Relaxed crystal structures

ZrNb3Si4 (Pm-3m), no spin, relaxed in r2SCAN:
{"group": "Pm-3m", "cell": {"a": 5.197}, "sites": [["Zr", "1a", 0, 0, 0], ["Nb", "3c", 0, 0.5, 0.5], ["Si", "1b", 0.5, 0.5, 0.5], ["Si", "3d", 0.5, 0, 0]]}

ZrNb3P4 (Pm-3m), no spin, relaxed in r2SCAN:
{"group": "Pm-3m", "cell": {"a": 5.122}, "sites": [["Zr", "1a", 0, 0, 0], ["Nb", "3c", 0, 0.5, 0.5], ["P", "1b", 0.5, 0.5, 0.5], ["P", "3d", 0.5, 0, 0]]}

ZrNb5C5 (C2/m), relaxed in PBEsol:
{"group": "C2/m", "cell": {"a": 9.968, "b": 4.496, "c": 6.3, "beta": 108.61}, "sites": [["Zr", "2a", 0, 0, 0], ["Nb", "2c", 0, 0, 0.5], ["Nb", "4i", 0.3259, 0, 0.6682], ["Nb", "4i", 0.3289, 0, 0.16], ["C", "2b", 0, 0.5, 0], ["C", "4i", 0.1681, 0, 0.3398], ["C", "4i", 0.1705, 0, 0.8312]]}
